Relaxed structures: Pm-3m SrTiO3(100) on I-42d CuAlTe2(001)

5 cells of SrTiO3(100) on 2 of CuAlTe2(001), with [02-1] along [110]; the film is strained by −2.5% and −2.5% in the plane and +1.8% along its normal. The learned potential PET-MAD placed the film on the substrate, for up to three pairs of terminations. DFT then relaxed up to 6 Å on each side of the interface, with the rest of the substrate held and the rest of the film rigid, and the same atoms of each slab alone.

The strained slab of Pm-3m SrTiO3(100) alone (75 O, 25 Sr and 25 Ti atoms), relaxed in r2SCAN+rVV10:
125
Lattice="6.0173 6.0173 0 -6.0173 6.0173 0 0 0 32" pbc="T T F"
O 1.623 1.948 7.081
O -1.988 3.151 7.081
O 2.826 5.558 7.081
O -0.784 6.762 7.081
O 0.419 10.372 7.081
Sr 0.417 4.356 7.258
Sr -3.193 5.559 7.258
Sr 5.231 6.763 7.258
Sr 1.621 7.966 7.258
Sr -1.989 9.17 7.258
Ti 1.621 1.949 9.024
Ti -1.989 3.152 9.024
Ti 2.825 5.559 9.024
Ti -0.786 6.763 9.024
Ti 0.418 10.373 9.024
O -0.182 2.55 9.065
O 2.225 3.753 9.065
O -1.385 4.956 9.065
O 4.631 4.956 9.065
O -4.995 6.16 9.065
O 1.021 6.16 9.065
O -2.589 7.363 9.065
O 3.429 7.363 9.065
O -0.182 8.567 9.065
O 2.225 9.77 9.065
O 1.623 1.948 11.052
O -1.988 3.152 11.052
Sr 0.418 4.355 11.085
Sr -3.192 5.559 11.085
O 2.826 5.559 11.052
O -0.784 6.762 11.052
Sr 5.232 6.762 11.085
Sr 1.622 7.966 11.085
Sr -1.988 9.169 11.085
O 0.419 10.372 11.052
Ti 1.623 1.948 13.026
O -0.183 2.55 13.026
Ti -1.988 3.152 13.026
O 2.224 3.753 13.026
O -1.386 4.957 13.026
O 4.631 4.957 13.026
Ti 2.826 5.559 13.026
O -4.997 6.16 13.026
O 1.021 6.16 13.026
Ti -0.784 6.762 13.026
O -2.59 7.364 13.026
O 3.428 7.364 13.026
O -0.183 8.567 13.026
O 2.224 9.771 13.026
Ti 0.419 10.372 13.026
O 1.623 1.948 15.012
O -1.988 3.152 15.012
Sr 0.419 4.355 15.012
Sr -3.191 5.559 15.012
O 2.826 5.559 15.012
O -0.784 6.762 15.012
Sr 5.233 6.762 15.012
Sr 1.622 7.965 15.012
Sr -1.988 9.169 15.012
O 0.419 10.372 15.012
Ti 1.623 1.948 16.997
O -0.183 2.55 16.997
Ti -1.988 3.152 16.997
O 2.224 3.753 16.997
O -1.386 4.957 16.997
O 4.631 4.957 16.997
Ti 2.826 5.559 16.997
O -4.997 6.16 16.997
O 1.021 6.16 16.997
Ti -0.784 6.762 16.997
O -2.59 7.364 16.997
O 3.428 7.364 16.997
O -0.183 8.567 16.997
O 2.224 9.771 16.997
Ti 0.419 10.372 16.997
O 1.623 1.948 18.983
O -1.988 3.152 18.983
Sr 0.419 4.355 18.983
Sr -3.191 5.559 18.983
O 2.826 5.559 18.983
O -0.784 6.762 18.983
Sr 5.233 6.762 18.983
Sr 1.622 7.965 18.983
Sr -1.988 9.169 18.983
O 0.419 10.372 18.983
Ti 1.613 1.947 20.936
Ti -1.997 3.15 20.936
Ti 2.817 5.557 20.936
Ti -0.793 6.76 20.936
Ti 0.41 10.371 20.936
O -0.177 2.553 20.957
O 2.235 3.752 20.957
O -1.375 4.956 20.957
O 4.637 4.96 20.957
O -4.986 6.159 20.957
O 1.026 6.163 20.957
O -2.584 7.367 20.957
O 3.438 7.363 20.957
O -0.172 8.566 20.957
O 2.23 9.773 20.957
O 1.625 1.948 22.933
O -1.985 3.152 22.933
O 2.829 5.559 22.933
O -0.781 6.762 22.933
O 0.422 10.373 22.933
Sr 0.415 4.356 23.021
Sr -3.195 5.56 23.021
Sr 5.229 6.763 23.021
Sr 1.619 7.967 23.021
Sr -1.992 9.17 23.021
Ti 1.617 1.951 24.798
Ti -1.994 3.154 24.798
Ti 2.82 5.561 24.798
Ti -0.79 6.765 24.798
Ti 0.413 10.375 24.798
O -0.176 2.548 24.907
O 2.234 3.752 24.911
O -1.376 4.955 24.911
O 4.638 4.955 24.907
O -4.987 6.159 24.911
O 1.027 6.158 24.907
O -2.583 7.362 24.907
O 3.437 7.362 24.911
O -0.173 8.565 24.911
O 2.231 9.769 24.907

The interface (14 Al, 14 Cu, 75 O, 25 Sr, 28 Te and 25 Ti atoms), relaxed in r2SCAN+rVV10:
181
Lattice="6.0173 6.0173 0 -6.0173 6.0173 0 0 0 56" pbc="T T F"
Te -1.604 4.869 6.881
Te 4.414 4.869 6.881
Cu -2.387 3.642 8.879
Cu 3.63 3.642 8.879
Al -0.543 5.573 8.973
Al 5.474 5.573 8.973
Te -1.598 1.603 10.242
Te -4.499 4.511 10.2
Te 1.518 4.511 10.2
Te -1.598 7.62 10.242
Al 0.026 3.001 11.747
Cu -3.025 6.016 11.699
Cu 2.993 6.016 11.699
Al 0.026 9.018 11.747
Te -1.504 4.566 13.229
Te 4.513 4.566 13.229
Te -4.513 7.468 13.229
Te 1.504 7.468 13.229
Cu 0 0 14.724
Al -3.009 3.009 14.724
Al 3.009 3.009 14.724
Cu 0 6.017 14.724
Te -1.451 1.504 16.219
Te 1.451 4.513 16.219
Te -1.451 7.522 16.219
Te 1.451 10.53 16.219
Cu 0 3.009 17.714
Al -3.009 6.017 17.714
Al 3.009 6.017 17.714
Cu 0 9.026 17.714
Te 1.504 1.558 19.209
Te -1.504 4.459 19.209
Te 1.504 7.575 19.209
Te -1.504 10.477 19.209
Al 0 0 20.704
Cu -3.009 3.009 20.704
Cu 3.009 3.009 20.704
Al 0 6.017 20.704
Te -4.459 4.513 22.199
Te 1.558 4.513 22.199
Te -1.558 7.522 22.199
Te 4.459 7.522 22.199
Al 0.007 2.977 23.674
Cu -2.989 6.02 23.707
Cu 3.024 6.029 23.734
Al 0.017 8.984 23.693
Te -1.407 4.597 25.173
Te -4.502 7.485 25.198
Te -1.4 10.609 25.202
Te 1.522 7.491 25.274
Al 2.554 3.528 26.451
Al -3.458 3.578 26.476
Cu -5.409 5.408 26.55
Cu 0.632 5.374 26.536
Te -3.927 4.942 28.49
Te 1.758 4.483 28.57
O 0.512 2.421 31.321
O -0.699 4.827 31.276
O -1.906 7.244 31.27
O 4.114 7.243 31.265
O 0.505 8.433 31.3
O -0.7 10.85 31.3
Ti -1.296 3.016 31.419
O -3.099 3.627 31.381
O 2.91 3.634 31.359
Ti 3.518 5.444 31.399
O -4.306 6.035 31.366
O 1.699 6.039 31.376
Ti -0.121 6.622 31.42
Ti -3.71 7.83 31.424
Ti 1.084 10.214 31.37
Sr -0.088 0.604 33.184
Sr 1.114 4.229 33.196
Sr -2.525 5.415 33.19
Sr 2.303 7.839 33.187
Sr -1.306 9.048 33.186
O -1.279 3.01 33.28
O 3.547 5.456 33.276
O -0.144 6.637 33.278
O -3.69 7.834 33.288
O 1.073 10.229 33.279
O -3.104 3.626 35.25
O 1.704 6.029 35.244
O 0.506 2.419 35.27
Ti -1.299 3.02 35.283
O 2.91 3.628 35.253
O -0.699 4.826 35.267
Ti 3.516 5.432 35.276
O -4.31 6.029 35.255
Ti -0.103 6.633 35.285
O -1.904 7.236 35.286
O 4.112 7.238 35.277
Ti -3.707 7.835 35.283
O 0.506 8.432 35.268
Ti 1.102 10.24 35.262
O -0.702 10.844 35.278
Sr -0.098 0.615 37.236
O -1.301 3.022 37.236
Sr 1.106 4.225 37.236
Sr -2.505 5.429 37.236
O 3.513 5.429 37.236
O -0.098 6.632 37.236
O -3.708 7.836 37.236
Sr 2.309 7.836 37.236
Sr -1.301 9.039 37.236
O 1.106 10.243 37.236
O 0.504 2.42 39.222
Ti -1.301 3.022 39.222
O -3.106 3.624 39.222
O 2.911 3.624 39.222
O -0.699 4.827 39.222
Ti 3.513 5.429 39.222
O -4.31 6.03 39.222
O 1.708 6.03 39.222
Ti -0.098 6.632 39.222
O -1.903 7.234 39.222
O 4.114 7.234 39.222
Ti -3.708 7.836 39.222
O 0.504 8.437 39.222
Ti 1.106 10.243 39.222
O -0.699 10.844 39.222
Sr -0.098 0.615 41.208
O -1.301 3.022 41.208
Sr 1.106 4.225 41.208
Sr -2.505 5.429 41.208
O 3.513 5.429 41.208
O -0.098 6.632 41.208
O -3.708 7.836 41.208
Sr 2.309 7.836 41.208
Sr -1.301 9.039 41.208
O 1.106 10.243 41.208
O 0.504 2.42 43.194
Ti -1.301 3.022 43.194
O -3.106 3.624 43.194
O 2.911 3.624 43.194
O -0.699 4.827 43.194
Ti 3.513 5.429 43.194
O -4.31 6.03 43.194
O 1.708 6.03 43.194
Ti -0.098 6.632 43.194
O -1.903 7.234 43.194
O 4.114 7.234 43.194
Ti -3.708 7.836 43.194
O 0.504 8.437 43.194
Ti 1.106 10.243 43.194
O -0.699 10.844 43.194
Sr -0.097 0.617 45.129
Sr 1.106 4.227 45.129
Sr -2.504 5.43 45.129
Sr 2.31 7.837 45.129
Sr -1.301 9.041 45.129
O -1.301 3.021 45.16
O 3.513 5.428 45.16
O -0.098 6.631 45.16
O -3.708 7.835 45.16
O 1.106 10.242 45.16
O 0.503 2.417 47.155
Ti -1.302 3.024 47.194
O -3.107 3.621 47.155
O 2.911 3.623 47.154
O -0.699 4.826 47.154
Ti 3.512 5.43 47.194
O -4.31 6.029 47.154
O 1.707 6.028 47.155
Ti -0.098 6.634 47.194
O -1.903 7.231 47.155
O 4.115 7.233 47.154
Ti -3.709 7.837 47.194
O 0.504 8.436 47.154
Ti 1.105 10.244 47.194
O -0.7 10.842 47.155
Sr -0.098 0.619 48.959
Sr 1.105 4.229 48.959
Sr -2.505 5.433 48.959
Sr 2.309 7.839 48.959
Sr -1.302 9.043 48.959
O -1.302 3.019 49.133
O 3.512 5.426 49.133
O -0.098 6.63 49.133
O -3.708 7.833 49.133
O 1.105 10.24 49.133

The strained slab of Pm-3m SrTiO3(100) alone (75 O, 25 Sr and 25 Ti atoms), relaxed in r2SCAN+rVV10:
125
Lattice="6.0173 6.0173 0 -6.0173 6.0173 0 0 0 32" pbc="T T F"
O 0.52 2.421 7.096
O -3.091 3.624 7.097
O 2.928 3.624 7.097
O -0.682 4.827 7.097
O -4.293 6.03 7.097
O 1.723 6.031 7.096
O -1.887 7.234 7.095
O 4.132 7.234 7.097
O 0.521 8.438 7.097
O -0.684 10.845 7.097
Ti -1.292 3.025 7.195
Ti 3.522 5.432 7.195
Ti -0.089 6.635 7.194
Ti -3.699 7.839 7.194
Ti 1.115 10.245 7.195
Sr -0.086 0.617 8.96
Sr 1.118 4.227 8.96
Sr -2.493 5.431 8.961
Sr 2.321 7.837 8.96
Sr -1.29 9.04 8.96
O -1.288 3.024 9.062
O 3.524 5.431 9.062
O -0.086 6.634 9.062
O -3.696 7.837 9.062
O 1.118 10.244 9.062
O 0.514 2.423 11.048
O -3.096 3.626 11.047
O 2.92 3.626 11.048
O -0.69 4.83 11.048
O -4.3 6.033 11.048
O 1.717 6.033 11.047
O -1.893 7.237 11.047
O 4.124 7.237 11.048
O 0.514 8.44 11.048
O -0.689 10.847 11.047
Ti -1.288 3.022 11.06
Ti 3.526 5.429 11.06
Ti -0.084 6.633 11.06
Ti -3.695 7.836 11.06
Ti 1.119 10.243 11.06
Sr -0.087 0.617 13.018
O -1.29 3.024 13.018
Sr 1.117 4.227 13.018
Sr -2.494 5.431 13.018
O 3.524 5.431 13.018
O -0.087 6.634 13.018
O -3.697 7.838 13.018
Sr 2.32 7.838 13.018
Sr -1.29 9.041 13.018
O 1.117 10.245 13.018
O 0.515 2.422 15.004
Ti -1.29 3.024 15.004
O -3.095 3.626 15.004
O 2.922 3.626 15.004
O -0.689 4.829 15.004
Ti 3.524 5.431 15.004
O -4.299 6.032 15.004
O 1.718 6.032 15.004
Ti -0.087 6.634 15.004
O -1.892 7.236 15.004
O 4.125 7.236 15.004
Ti -3.697 7.838 15.004
O 0.515 8.439 15.004
Ti 1.117 10.245 15.004
O -0.689 10.846 15.004
Sr -0.087 0.617 16.989
O -1.29 3.024 16.989
Sr 1.117 4.227 16.989
Sr -2.494 5.431 16.989
O 3.524 5.431 16.989
O -0.087 6.634 16.989
O -3.697 7.838 16.989
Sr 2.32 7.838 16.989
Sr -1.29 9.041 16.989
O 1.117 10.245 16.989
O 0.515 2.422 18.975
Ti -1.29 3.024 18.975
O -3.095 3.626 18.975
O 2.922 3.626 18.975
O -0.689 4.829 18.975
Ti 3.524 5.431 18.975
O -4.299 6.032 18.975
O 1.718 6.032 18.975
Ti -0.087 6.634 18.975
O -1.892 7.236 18.975
O 4.125 7.236 18.975
Ti -3.697 7.838 18.975
O 0.515 8.439 18.975
Ti 1.117 10.245 18.975
O -0.689 10.846 18.975
Sr -0.086 0.619 20.91
O -1.29 3.023 20.942
Sr 1.117 4.229 20.91
Sr -2.493 5.432 20.91
O 3.523 5.43 20.942
O -0.087 6.633 20.942
O -3.697 7.837 20.942
Sr 2.321 7.839 20.91
Sr -1.29 9.043 20.91
O 1.116 10.244 20.942
O 0.514 2.419 22.936
O -3.096 3.623 22.936
O 2.922 3.624 22.936
O -0.688 4.828 22.936
O -4.299 6.031 22.936
O 1.718 6.03 22.936
O -1.893 7.233 22.936
O 4.125 7.235 22.936
O 0.515 8.438 22.936
O -0.689 10.844 22.936
Ti -1.291 3.025 22.976
Ti 3.523 5.432 22.976
Ti -0.087 6.636 22.976
Ti -3.698 7.839 22.976
Ti 1.116 10.246 22.976
Sr -0.087 0.621 24.741
Sr 1.116 4.231 24.741
Sr -2.494 5.434 24.741
Sr 2.319 7.841 24.741
Sr -1.291 9.045 24.741
O -1.291 3.021 24.914
O 3.523 5.428 24.914
O -0.087 6.632 24.914
O -3.698 7.835 24.914
O 1.116 10.242 24.914
